Relaxed structures from a DFT study of B on Si's site next to interstitial Ni in Si (Fd-3m)

They can include metastable forms and reference structures, such as a clean host or a free molecule. Learned potentials proposed many of the starting structures, and made any amorphous part.

A periodic cell (BNiSi255, net moment 1 μB), relaxed in HSE06:
257
Lattice="-10.8781 10.8781 10.8781 10.8781 -10.8781 10.8781 10.8781 10.8781 -10.8781" pbc="T T T"
Si 9.623 9.38 -9.381
Ni 12.169 9.322 -9.32
Si 8.208 10.84 -8.154
B 10.885 8.138 -8.137
Si 9.674 6.954 -6.954
Si 12.089 9.377 -6.86
Si 14.943 6.79 -6.79
Si 6.813 9.517 -6.795
Si 9.516 12.235 -6.79
Si 10.872 5.496 -5.496
Si 8.217 8.15 -5.494
Si 13.563 8.157 -5.468
Si 10.873 10.849 -5.465
Si 5.451 5.444 -5.444
Si 16.313 5.436 -5.436
Si 5.444 10.875 -5.442
Si 4.085 4.085 -4.085
Si 9.527 4.115 -4.115
Si 14.955 4.076 -4.076
Si 6.835 6.807 -4.114
Si 12.237 6.793 -4.084
Si 4.083 9.519 -4.082
Si 9.511 9.519 -4.084
Si 6.797 12.236 -4.077
Si 5.441 2.724 -2.725
Si 10.875 2.74 -2.74
Si 16.317 2.717 -2.717
Si 2.723 5.44 -2.722
Si 8.163 5.443 -2.73
Si 13.595 5.438 -2.719
Si 5.461 8.157 -2.741
Si 10.878 8.159 -2.727
Si 2.721 10.878 -2.72
Si 8.158 10.877 -2.718
Si 5.437 13.596 -2.718
Si 4.073 1.368 -1.368
Si 9.518 1.372 -1.372
Si 14.963 1.355 -1.355
Si 20.387 1.357 -1.357
Si 1.36 4.082 -1.36
Si 6.802 4.083 -1.367
Si 12.238 4.077 -1.36
Si 17.677 4.076 -1.358
Si 4.092 6.802 -1.373
Si 9.52 6.8 -1.364
Si 14.955 6.796 -1.36
Si 6.798 9.519 -1.36
Si 12.235 9.514 -1.362
Si 4.076 12.24 -1.358
Si 9.519 12.235 -1.36
Si 6.8 14.953 -1.36
Si 4.085 17.649 -1.363
Si 1.358 20.39 -1.36
Si 1.355 14.975 -1.335
Si 5.405 -0.001 0.001
Si 10.876 0.007 -0.007
Si 16.327 -0.005 0.005
Si 21.716 -0.025 0.024
Si 2.717 2.718 -0.002
Si 8.15 2.716 -0.004
Si 13.599 2.716 0
Si 19.036 2.718 0.006
Si -0.001 5.441 0
Si 5.44 5.439 -0.005
Si 10.875 5.436 -0.002
Si 2.726 8.158 -0.008
Si 8.159 8.157 -0.002
Si 13.595 8.156 0
Si 0.001 10.878 0.001
Si 5.436 10.878 0
Si 2.716 13.6 0.003
Si -0.005 16.344 0.029
Si 5.441 16.307 0.008
Si 2.684 18.962 -0.002
Si 4.036 -1.367 1.368
Si 9.517 -1.356 1.356
Si 14.963 -1.363 1.363
Si 17.709 1.328 1.366
Si 1.359 1.358 1.366
Si 6.785 1.351 1.357
Si 12.238 1.358 1.36
Si -1.358 4.079 1.361
Si 4.076 4.08 1.357
Si 9.513 4.075 1.358
Si 14.968 4.067 1.361
Si 1.363 6.801 1.356
Si 6.798 6.798 1.359
Si 12.238 6.792 1.359
Si 4.077 9.519 1.36
Si 9.516 9.519 1.359
Si 1.357 12.24 1.364
Si 6.789 12.245 1.36
Si 4.053 14.976 1.366
Si 1.21 17.739 1.501
Si 5.412 -2.725 2.725
Si 10.877 -2.718 2.718
Si 16.331 -2.719 2.718
Si 8.152 -0.003 2.717
Si 13.599 -0.002 2.719
Si -0.007 2.715 2.726
Si 5.431 2.715 2.717
Si 10.876 2.717 2.718
Si 16.336 2.701 2.718
Si -2.72 5.439 2.721
Si 2.718 5.44 2.719
Si 8.155 5.436 2.719
Si 13.603 5.431 2.718
Si 0.002 8.16 2.72
Si 5.438 8.158 2.719
Si 10.88 8.158 2.718
Si -2.719 10.88 2.721
Si 2.717 10.878 2.722
Si 8.154 10.882 2.718
Si 0 13.606 2.719
Si 5.424 13.609 2.72
Si 2.684 16.346 2.721
Si -2.661 16.372 2.728
Si 2.685 0.002 2.796
Si 9.517 -4.079 4.079
Si 14.965 -4.076 4.076
Si 6.788 -1.363 4.073
Si 12.238 -1.359 4.081
Si 4.086 1.364 4.108
Si 9.515 1.358 4.078
Si 14.961 1.356 4.079
Si -4.079 4.077 4.08
Si 1.359 4.079 4.077
Si 6.794 4.075 4.081
Si 12.238 4.077 4.079
Si -1.36 6.799 4.081
Si 4.078 6.8 4.081
Si 9.518 6.798 4.079
Si -4.08 9.519 4.08
Si 1.36 9.519 4.086
Si 6.798 9.518 4.08
Si -1.358 12.242 4.078
Si 4.077 12.239 4.082
Si -4.044 14.993 4.071
Si 1.359 14.963 4.085
Si 6.795 14.957 4.081
Si 10.878 -5.441 5.441
Si 8.152 -2.721 5.436
Si 13.601 -2.72 5.437
Si 5.441 -0.008 5.45
Si 10.877 0.003 5.442
Si -2.722 2.72 5.443
Si 2.711 2.722 5.448
Si 8.158 2.717 5.44
Si 13.598 2.716 5.437
Si 0 5.439 5.44
Si 5.437 5.439 5.441
Si 10.878 5.438 5.439
Si 16.315 5.437 5.439
Si -2.723 8.159 5.442
Si 2.725 8.16 5.447
Si 8.158 8.157 5.439
Si -5.438 10.883 5.439
Si -0.003 10.88 5.442
Si 5.439 10.878 5.441
Si -2.715 13.608 5.435
Si 2.716 13.597 5.44
Si 8.157 13.596 5.44
Si 9.517 -6.803 6.803
Si 6.794 -4.081 6.799
Si 12.239 -4.079 6.797
Si 4.054 -1.366 6.78
Si 9.514 -1.36 6.796
Si 1.355 1.335 6.781
Si 6.8 1.359 6.803
Si 12.237 1.365 6.805
Si -1.359 4.078 6.8
Si 4.078 4.081 6.803
Si 9.519 4.078 6.8
Si 14.956 4.075 6.798
Si -4.084 6.797 6.803
Si 1.359 6.799 6.801
Si 6.799 6.798 6.801
Si 12.237 6.8 6.799
Si -1.365 9.52 6.803
Si 4.09 9.517 6.811
Si 9.52 9.517 6.799
Si -4.076 12.245 6.795
Si 1.36 12.238 6.801
Si 6.799 12.236 6.802
Si 5.424 -2.72 8.147
Si 0.001 2.707 8.148
Si 10.883 -8.164 8.164
Si 8.157 -5.44 8.16
Si 10.877 -2.719 8.156
Si 2.716 -0.003 8.157
Si 8.159 -0.001 8.161
Si 5.437 2.718 8.16
Si 10.879 2.73 8.172
Si -2.72 5.438 8.16
Si 2.72 5.441 8.162
Si 8.156 5.435 8.158
Si 13.589 5.43 8.156
Si -5.447 8.161 8.164
Si -0.002 8.16 8.161
Si 5.458 8.16 8.177
Si 10.871 8.151 8.162
Si -2.728 10.882 8.162
Si 2.721 10.878 8.162
Si 8.158 10.872 8.161
Si 9.517 -4.078 9.518
Si 6.79 -1.361 9.512
Si 12.237 -1.359 9.517
Si 4.076 1.358 9.517
Si 9.519 1.36 9.521
Si 1.358 4.073 9.513
Si 6.797 4.077 9.52
Si -1.364 6.8 9.52
Si 4.083 6.8 9.522
Si 9.516 6.79 9.521
Si -4.093 9.521 9.527
Si 1.36 9.518 9.52
Si 6.831 9.512 9.55
Si 5.439 -5.441 10.878
Si 8.154 -2.719 10.875
Si 0.001 -0.001 10.878
Si 5.436 0 10.878
Si -2.719 2.717 10.879
Si 2.721 2.72 10.878
Si 8.158 2.718 10.88
Si -0.001 5.437 10.875
Si 5.444 5.441 10.881
Si -2.726 8.16 10.881
Si 2.721 8.159 10.88
Si 8.208 8.153 10.916
Si 6.798 -4.08 12.238
Si 4.077 -1.36 12.237
Si 9.516 -1.36 12.237
Si 1.359 1.361 12.237
Si 6.798 1.36 12.238
Si -1.364 4.082 12.238
Si 4.083 4.082 12.238
Si 9.511 4.084 12.237
Si -4.09 6.805 12.241
Si 1.36 6.798 12.237
Si 6.813 6.795 12.239
Si 5.438 -2.719 13.598
Si 2.726 0.008 13.598
Si -0.001 2.722 13.597
Si 5.461 2.741 13.599
Si -2.726 5.442 13.599
Si 2.723 5.441 13.598
Si 4.079 -4.081 14.957
Si 1.363 -1.356 14.955
Si -1.361 1.36 14.956
Si 4.092 1.373 14.954
Si 1.361 4.081 14.956
Si 2.719 -2.719 16.316
Si -0.001 0 16.315
Si 2.723 2.723 16.316
Si 4.076 -1.358 17.676
Si 1.36 1.36 17.673
Si 2.717 0.002 19.037

A periodic cell (BNiSi255, charge -1), relaxed in HSE06:
257
Lattice="-10.8781 10.8781 10.8781 10.8781 -10.8781 10.8781 10.8781 10.8781 -10.8781" pbc="T T T"
Si 10.86 10.827 -10.827
Si 9.625 9.351 -9.35
Ni 11.988 9.267 -9.268
Si 8.207 10.833 -8.167
B 10.823 8.103 -8.104
Si 9.656 6.937 -6.936
Si 12.069 9.351 -6.905
Si 14.944 6.799 -6.799
Si 6.813 9.521 -6.795
Si 9.518 12.225 -6.798
Si 6.799 14.954 -6.797
Si 10.865 5.487 -5.487
Si 8.206 8.146 -5.487
Si 13.552 8.167 -5.489
Si 10.886 10.833 -5.488
Si 5.448 5.443 -5.443
Si 16.311 5.442 -5.442
Si 5.443 10.874 -5.441
Si 8.161 13.592 -5.442
Si 5.437 16.315 -5.437
Si 4.085 4.084 -4.084
Si 9.526 4.108 -4.108
Si 14.957 4.079 -4.079
Si 6.827 6.807 -4.108
Si 12.24 6.796 -4.094
Si 4.081 9.52 -4.079
Si 9.515 9.521 -4.094
Si 6.798 12.237 -4.079
Si 4.075 14.96 -4.073
Si 5.442 2.723 -2.723
Si 10.875 2.736 -2.736
Si 16.317 2.719 -2.719
Si 2.721 5.438 -2.722
Si 8.162 5.443 -2.729
Si 13.593 5.441 -2.724
Si 5.455 8.156 -2.735
Si 10.879 8.159 -2.735
Si 2.72 10.88 -2.718
Si 8.16 10.874 -2.723
Si 5.438 13.598 -2.719
Si 2.713 16.318 -2.71
Si 4.083 1.364 -1.364
Si 9.519 1.369 -1.369
Si 14.963 1.356 -1.356
Si 1.361 4.077 -1.36
Si 6.803 4.084 -1.366
Si 12.239 4.079 -1.362
Si 17.68 4.073 -1.356
Si 4.088 6.8 -1.369
Si 9.522 6.803 -1.367
Si 14.955 6.796 -1.362
Si 1.359 9.519 -1.359
Si 6.798 9.52 -1.362
Si 12.234 9.515 -1.366
Si 4.075 12.244 -1.356
Si 9.515 12.236 -1.362
Si 6.792 14.96 -1.356
Si 20.399 1.327 -1.327
Si 1.349 14.985 -1.33
Si 4.047 17.679 -1.328
Si 5.437 0.002 -0.002
Si 10.876 0.004 -0.004
Si 16.326 -0.004 0.004
Si 2.721 2.718 -0.002
Si 8.157 2.722 -0.001
Si 13.599 2.718 -0.001
Si 19.037 2.71 0.006
Si -0.001 5.436 0.001
Si 5.441 5.439 -0.001
Si 10.878 5.441 -0.003
Si 16.317 5.436 -0.001
Si 2.723 8.157 -0.004
Si 8.16 8.159 -0.003
Si -0.001 10.881 0.001
Si 5.437 10.88 -0.001
Si 2.715 13.607 0.004
Si 8.155 13.598 0
Si 5.429 16.318 0.006
Si 0.008 16.366 0.045
Si 2.669 19.019 0.05
Si 4.069 -1.353 1.353
Si 9.517 -1.358 1.358
Si 14.963 -1.363 1.363
Si 1.366 1.35 1.353
Si 17.704 1.33 1.37
Si 6.796 1.36 1.358
Si 12.238 1.359 1.36
Si -1.357 4.072 1.363
Si 4.079 4.077 1.358
Si 9.518 4.08 1.358
Si 14.966 4.069 1.362
Si 1.361 6.798 1.358
Si 6.799 6.799 1.358
Si 12.239 6.797 1.36
Si 4.078 9.519 1.36
Si 9.516 9.52 1.36
Si 1.356 12.244 1.363
Si 6.788 12.247 1.362
Si 4.049 14.986 1.37
Si 1.191 17.783 1.528
Si 5.423 -2.718 2.718
Si 10.877 -2.72 2.72
Si 16.332 -2.719 2.719
Si 2.668 -0.051 2.737
Si 8.154 -0.001 2.72
Si 13.6 -0.001 2.72
Si 0.001 2.704 2.718
Si 5.418 2.699 2.722
Si 10.877 2.719 2.72
Si 16.332 2.702 2.719
Si -2.719 5.435 2.72
Si 2.718 5.436 2.72
Si 8.152 5.433 2.721
Si 13.602 5.434 2.719
Si -0.001 8.158 2.72
Si 5.439 8.158 2.72
Si 10.877 8.158 2.72
Si -2.718 10.881 2.719
Si 2.718 10.881 2.72
Si 8.153 10.883 2.719
Si 0 13.613 2.719
Si 5.421 13.613 2.719
Si -2.672 16.365 2.732
Si 2.674 16.366 2.711
Si 9.516 -4.083 4.083
Si 14.965 -4.076 4.076
Si 6.791 -1.363 4.076
Si 12.238 -1.358 4.082
Si 4.046 1.328 4.077
Si 9.516 1.359 4.08
Si 14.959 1.358 4.082
Si 1.356 4.072 4.076
Si 6.786 4.067 4.078
Si 12.237 4.079 4.081
Si -1.364 6.797 4.083
Si 4.078 6.797 4.08
Si 9.515 6.796 4.081
Si -4.079 9.52 4.079
Si 1.361 9.519 4.082
Si 6.799 9.518 4.082
Si -1.356 12.246 4.075
Si 4.077 12.24 4.083
Si -4.051 14.986 4.071
Si 1.362 14.972 4.083
Si 6.795 14.958 4.081
Si 10.876 -5.446 5.445
Si 8.154 -2.72 5.438
Si 13.6 -2.72 5.438
Si 5.429 -0.006 5.438
Si 10.878 0.005 5.444
Si 2.713 2.71 5.438
Si 8.156 2.718 5.441
Si 13.598 2.72 5.442
Si -0.001 5.435 5.438
Si 5.437 5.437 5.441
Si 10.878 5.44 5.443
Si -2.726 8.157 5.446
Si 2.724 8.159 5.444
Si 8.159 8.159 5.443
Si -5.437 10.88 5.44
Si 0 10.881 5.437
Si 5.439 10.879 5.442
Si -2.716 13.607 5.435
Si 2.715 13.602 5.437
Si 8.156 13.596 5.442
Si 9.519 -6.811 6.811
Si 6.795 -4.081 6.798
Si 12.239 -4.079 6.798
Si 4.048 -1.37 6.77
Si 9.516 -1.36 6.799
Si 1.349 1.33 6.771
Si 6.792 1.356 6.796
Si 12.235 1.369 6.809
Si -1.362 4.076 6.799
Si 4.075 4.073 6.796
Si 9.516 4.08 6.803
Si -4.092 6.8 6.811
Si 1.359 6.796 6.799
Si 6.799 6.797 6.803
Si 12.234 6.802 6.806
Si -6.799 9.521 6.801
Si -1.36 9.52 6.798
Si 4.088 9.516 6.809
Si 9.522 9.515 6.807
Si -4.075 12.244 6.794
Si 1.361 12.24 6.799
Si 6.802 12.234 6.805
Si 5.421 -2.718 8.143
Si 2.715 -0.004 8.149
Si 0 2.702 8.143
Si 10.875 -8.179 8.179
Si 8.156 -5.442 8.16
Si 10.877 -2.72 8.159
Si 8.155 0.001 8.158
Si 5.438 2.719 8.159
Si 10.879 2.735 8.176
Si -2.722 5.437 8.16
Si 2.72 5.436 8.158
Si 8.161 5.442 8.164
Si -5.46 8.156 8.179
Si -0.001 8.158 8.159
Si 5.454 8.16 8.176
Si 10.88 8.16 8.174
Si -8.157 10.88 8.16
Si -2.721 10.88 8.156
Si 2.721 10.879 8.16
Si 8.16 10.872 8.169
Si 9.518 -4.081 9.519
Si 6.788 -1.362 9.509
Si 4.075 1.356 9.513
Si 9.515 1.362 9.52
Si 1.357 4.069 9.509
Si 6.798 4.079 9.519
Si -1.362 6.798 9.519
Si 4.081 6.796 9.52
Si 9.518 6.799 9.531
Si -9.512 9.525 9.529
Si -4.082 9.521 9.518
Si 1.36 9.518 9.519
Si 6.827 9.508 9.549
Si 2.718 -2.72 10.876
Si 8.153 -2.719 10.873
Si -0.001 -0.001 10.876
Si 5.437 0.001 10.876
Si 2.72 2.718 10.877
Si 8.16 2.724 10.882
Si 0 5.434 10.874
Si 5.443 5.441 10.882
Si -2.724 8.158 10.879
Si 2.722 8.159 10.879
Si 8.208 8.167 10.924
Si 6.799 -4.082 12.238
Si 4.078 -1.36 12.237
Si 9.516 -1.36 12.236
Si 1.359 1.359 12.237
Si 6.798 1.362 12.236
Si -1.362 4.079 12.238
Si 4.081 4.079 12.236
Si 9.515 4.094 12.235
Si -4.087 6.802 12.241
Si 1.36 6.797 12.236
Si 6.814 6.796 12.235
Si 5.439 -2.72 13.598
Si 2.723 0.004 13.599
Si -0.001 2.719 13.598
Si 5.455 2.736 13.6
Si -2.724 5.44 13.598
Si 2.722 5.441 13.598
Si 4.078 -4.08 14.959
Si 1.361 -1.358 14.959
Si -1.361 1.359 14.96
Si 4.088 1.369 14.957
Si 1.361 4.08 14.957
Si 2.718 -2.72 16.321
Si -0.001 -0.001 16.321
Si 2.72 2.722 16.318
Si 1.361 1.36 17.68

A periodic cell (BNiSi255, net moment 1 μB), relaxed in DD-r2SCAN (8.5% exact exchange):
257
Lattice="-10.8755 10.8755 10.8755 10.8755 -10.8755 10.8755 10.8755 10.8755 -10.8755" pbc="T T T"
Si 10.855 10.848 -10.848
Si 9.64 9.385 -9.385
Ni 12.146 9.273 -9.273
Si 8.214 10.834 -8.151
B 10.884 8.118 -8.118
Si 9.662 6.948 -6.947
Si 12.086 9.374 -6.857
Si 14.94 6.787 -6.787
Si 6.814 9.515 -6.794
Si 10.87 5.492 -5.492
Si 8.211 8.148 -5.487
Si 13.562 8.156 -5.466
Si 10.871 10.847 -5.464
Si 5.448 5.443 -5.443
Si 16.31 5.434 -5.434
Si 5.444 10.873 -5.441
Si 4.083 4.085 -4.085
Si 9.524 4.113 -4.113
Si 14.951 4.075 -4.074
Si 6.83 6.804 -4.111
Si 12.234 6.794 -4.084
Si 4.083 9.517 -4.082
Si 9.509 9.518 -4.082
Si 6.796 12.234 -4.076
Si 4.076 14.951 -4.078
Si 5.439 2.725 -2.724
Si 10.872 2.738 -2.738
Si 16.313 2.716 -2.716
Si 2.722 5.441 -2.723
Si 8.161 5.442 -2.729
Si 13.591 5.437 -2.719
Si 5.458 8.156 -2.739
Si 10.875 8.158 -2.726
Si 2.72 10.875 -2.721
Si 8.156 10.875 -2.717
Si 5.435 13.593 -2.718
Si 4.071 1.37 -1.369
Si 9.514 1.371 -1.371
Si 14.961 1.354 -1.354
Si 20.389 1.351 -1.351
Si 1.359 4.084 -1.361
Si 6.799 4.083 -1.366
Si 12.235 4.076 -1.36
Si 17.674 4.074 -1.358
Si 4.09 6.801 -1.372
Si 9.518 6.798 -1.364
Si 14.952 6.794 -1.36
Si 6.796 9.517 -1.36
Si 12.232 9.513 -1.361
Si 4.075 12.237 -1.357
Si 6.796 14.952 -1.359
Si 4.075 17.651 -1.355
Si 1.354 14.971 -1.336
Si 5.398 -0.001 0.001
Si 10.873 0.007 -0.007
Si 16.325 -0.006 0.006
Si 2.717 2.724 -0.004
Si 8.146 2.714 -0.003
Si 13.597 2.715 0
Si -0.001 5.441 0
Si 5.439 5.439 -0.004
Si 10.871 5.434 -0.002
Si 2.724 8.157 -0.008
Si 8.157 8.156 -0.002
Si 13.592 8.154 0
Si 0.001 10.876 0.001
Si 5.435 10.876 0
Si 2.716 13.596 0.003
Si -0.004 16.34 0.029
Si 5.437 16.305 0.007
Si 2.67 18.97 0.001
Si 4.024 -1.369 1.369
Si 9.513 -1.356 1.356
Si 14.96 -1.362 1.363
Si 6.78 1.35 1.358
Si 17.709 1.326 1.366
Si 1.36 1.366 1.363
Si 12.235 1.358 1.359
Si -1.359 4.08 1.361
Si 4.076 4.081 1.358
Si 9.509 4.073 1.358
Si 14.966 4.065 1.36
Si 1.362 6.8 1.356
Si 6.797 6.798 1.359
Si 12.236 6.79 1.359
Si -1.361 9.517 1.359
Si 4.076 9.517 1.36
Si 9.515 9.517 1.359
Si 1.357 12.237 1.363
Si 6.788 12.242 1.36
Si 4.054 14.971 1.365
Si 1.211 17.733 1.502
Si 5.407 -2.724 2.724
Si 10.874 -2.717 2.717
Si 16.328 -2.717 2.718
Si 8.148 -0.003 2.717
Si 13.596 -0.002 2.718
Si -0.007 2.718 2.725
Si 5.425 2.711 2.718
Si 10.873 2.717 2.718
Si 16.334 2.699 2.718
Si -2.72 5.439 2.721
Si 2.718 5.44 2.719
Si 8.152 5.434 2.719
Si 13.6 5.429 2.717
Si 0.001 8.158 2.72
Si 5.437 8.157 2.719
Si 10.877 8.155 2.718
Si -2.718 10.878 2.72
Si 2.716 10.876 2.722
Si 8.152 10.879 2.718
Si -0.001 13.602 2.718
Si 5.424 13.605 2.72
Si 2.687 16.342 2.719
Si -2.664 16.363 2.727
Si 2.67 -0.001 2.781
Si 9.514 -4.078 4.079
Si 14.961 -4.074 4.075
Si 6.784 -1.363 4.072
Si 12.235 -1.358 4.079
Si -1.36 1.359 4.088
Si 4.075 1.355 4.1
Si 9.511 1.357 4.076
Si 14.958 1.356 4.078
Si -4.078 4.076 4.08
Si 1.359 4.079 4.077
Si 6.79 4.073 4.08
Si 12.234 4.076 4.077
Si -1.361 6.798 4.081
Si 4.077 6.798 4.08
Si 9.515 6.795 4.077
Si -4.079 9.517 4.078
Si 1.36 9.517 4.086
Si 6.796 9.517 4.079
Si -1.358 12.239 4.077
Si 4.076 12.236 4.082
Si -4.045 14.986 4.071
Si 1.359 14.96 4.082
Si 6.793 14.953 4.08
Si 10.875 -5.439 5.44
Si 8.149 -2.721 5.434
Si 13.598 -2.718 5.435
Si 5.437 -0.007 5.446
Si 10.873 0.003 5.44
Si -2.721 2.72 5.442
Si 2.71 2.72 5.445
Si 8.155 2.717 5.438
Si 13.595 2.716 5.436
Si 0 5.438 5.439
Si 5.435 5.438 5.44
Si 10.875 5.437 5.437
Si 16.311 5.436 5.438
Si -2.724 8.157 5.442
Si 2.725 8.158 5.447
Si 8.156 8.155 5.437
Si -5.436 10.88 5.437
Si -0.004 10.877 5.442
Si 5.439 10.875 5.441
Si -2.714 13.605 5.434
Si 2.715 13.595 5.439
Si 8.156 13.593 5.439
Si 9.515 -6.802 6.802
Si 6.793 -4.08 6.798
Si 12.236 -4.076 6.794
Si 4.054 -1.365 6.78
Si 9.511 -1.359 6.794
Si 1.354 1.336 6.78
Si 6.796 1.359 6.8
Si 12.233 1.365 6.803
Si -1.359 4.078 6.799
Si 4.076 4.079 6.8
Si 9.517 4.077 6.798
Si -4.085 6.795 6.803
Si 1.359 6.798 6.8
Si 6.798 6.796 6.799
Si 12.234 6.799 6.797
Si -1.366 9.518 6.803
Si 4.091 9.515 6.811
Si 9.517 9.515 6.796
Si -4.076 12.242 6.793
Si 1.359 12.236 6.8
Si 6.799 12.233 6.802
Si 5.424 -2.72 8.146
Si 0.001 2.707 8.147
Si 10.88 -8.163 8.164
Si 8.156 -5.439 8.158
Si 10.873 -2.718 8.153
Si 2.716 -0.003 8.155
Si 8.156 0 8.158
Si 5.435 2.718 8.158
Si 10.876 2.729 8.169
Si -2.72 5.437 8.159
Si 2.719 5.44 8.16
Si 8.155 5.434 8.155
Si 13.586 5.431 8.156
Si -5.451 8.158 8.164
Si -0.003 8.158 8.159
Si 5.459 8.158 8.177
Si 10.868 8.151 8.158
Si -2.73 10.879 8.162
Si 2.721 10.876 8.161
Si 8.159 10.87 8.161
Si 9.514 -4.077 9.515
Si 6.788 -1.36 9.51
Si 12.234 -1.359 9.513
Si -1.36 1.358 9.516
Si 4.075 1.358 9.515
Si 9.515 1.36 9.518
Si 1.358 4.073 9.511
Si 6.796 4.076 9.517
Si -1.364 6.799 9.518
Si 4.083 6.798 9.52
Si 9.515 6.788 9.517
Si -4.096 9.518 9.526
Si 1.36 9.517 9.518
Si 6.833 9.51 9.55
Si 12.235 9.513 9.509
Si 8.159 -8.161 10.881
Si 5.439 -5.441 10.876
Si 8.152 -2.717 10.872
Si 0.001 0 10.875
Si 5.435 0 10.875
Si -2.72 2.718 10.876
Si 2.72 2.721 10.876
Si 8.156 2.718 10.876
Si -0.002 5.436 10.873
Si 5.444 5.442 10.878
Si -2.727 8.159 10.879
Si 2.721 8.158 10.877
Si 8.214 8.151 10.917
Si 6.796 -4.078 12.235
Si 4.076 -1.36 12.234
Si 1.359 1.362 12.234
Si 6.796 1.36 12.235
Si -1.365 4.082 12.235
Si 4.083 4.082 12.234
Si 9.509 4.083 12.233
Si -4.091 6.804 12.238
Si 1.359 6.797 12.233
Si 6.814 6.794 12.236
Si 5.437 -2.718 13.594
Si 2.724 0.008 13.594
Si -0.002 2.722 13.594
Si 5.458 2.739 13.595
Si -2.727 5.442 13.596
Si 2.722 5.441 13.594
Si 4.078 -4.08 14.953
Si 1.362 -1.356 14.951
Si -1.361 1.361 14.952
Si 4.09 1.372 14.95
Si 1.36 4.081 14.952
Si 2.718 -2.718 16.311
Si -0.001 0 16.31
Si 2.722 2.723 16.31
Si 4.077 -1.357 17.67
Si 1.359 1.361 17.667
Si 2.717 0.004 19.027
